Relaxed structures: P63/mmc RhTe(10-10) on Fm-3m Au(110)

1 cell of RhTe(10-10) on 2 of Au(110), with [1-210] along [001]; the film is strained by +2.6% and +2.1% in the plane and −2.6% along its normal. The learned potential PET-MAD placed the film on the substrate, for up to three pairs of terminations. DFT then relaxed up to 6 Å on each side of the interface, with the rest of the substrate held and the rest of the film rigid, and the same atoms of each slab alone.

The interface (16 Au, 8 Rh and 8 Te atoms), relaxed in r2SCAN+rVV10:
32
Lattice="0 4.1116 0 -5.8147 0 0 0 0 38.4" pbc="T T F"
Au -4.355 2.052 7.242
Au -1.448 2.052 7.242
Au -5.81 4.108 8.501
Au -2.903 4.108 8.501
Au -4.357 2.054 10.085
Au -1.45 2.054 10.085
Au -5.813 0.001 11.499
Au -2.906 0.001 11.499
Au -4.366 2.056 12.967
Au -1.457 2.057 12.96
Au -2.921 0.001 14.413
Au -0.004 0.001 14.416
Au -4.376 2.056 15.884
Au -1.466 2.056 15.852
Au -5.753 4.11 17.298
Au -2.999 4.109 17.29
Te -1.487 2.034 18.965
Rh -2.951 4.093 20.103
Rh -0.029 4.09 20.108
Te -4.397 2.035 21.043
Te -1.494 4.091 22.292
Rh -2.953 2.036 23.356
Rh -0.035 2.034 23.353
Te -4.401 4.091 24.458
Te -1.492 2.034 25.644
Rh -2.948 4.09 26.768
Rh -0.043 4.086 26.769
Te -4.399 2.031 27.771
Te -1.489 4.085 29.092
Rh -5.79 2.021 29.966
Rh -3.007 2.033 29.963
Te -4.398 4.085 31.146

The strained slab of P63/mmc RhTe(10-10) alone (8 Rh and 8 Te atoms), relaxed in r2SCAN+rVV10:
16
Lattice="0 4.1116 0 -5.8147 0 0 0 0 25.6" pbc="T T F"
Te -1.495 2.032 6.726
Rh -2.911 4.084 7.893
Rh -0.08 4.09 7.893
Te -4.402 2.032 8.771
Te -1.496 4.089 10.069
Rh -2.945 2.034 11.113
Rh -0.047 2.034 11.111
Te -4.403 4.09 12.207
Te -1.494 2.033 13.393
Rh -2.95 4.09 14.517
Rh -0.045 4.085 14.517
Te -4.402 2.031 15.52
Te -1.491 4.084 16.841
Rh -5.793 2.021 17.714
Rh -3.009 2.033 17.712
Te -4.4 4.085 18.895
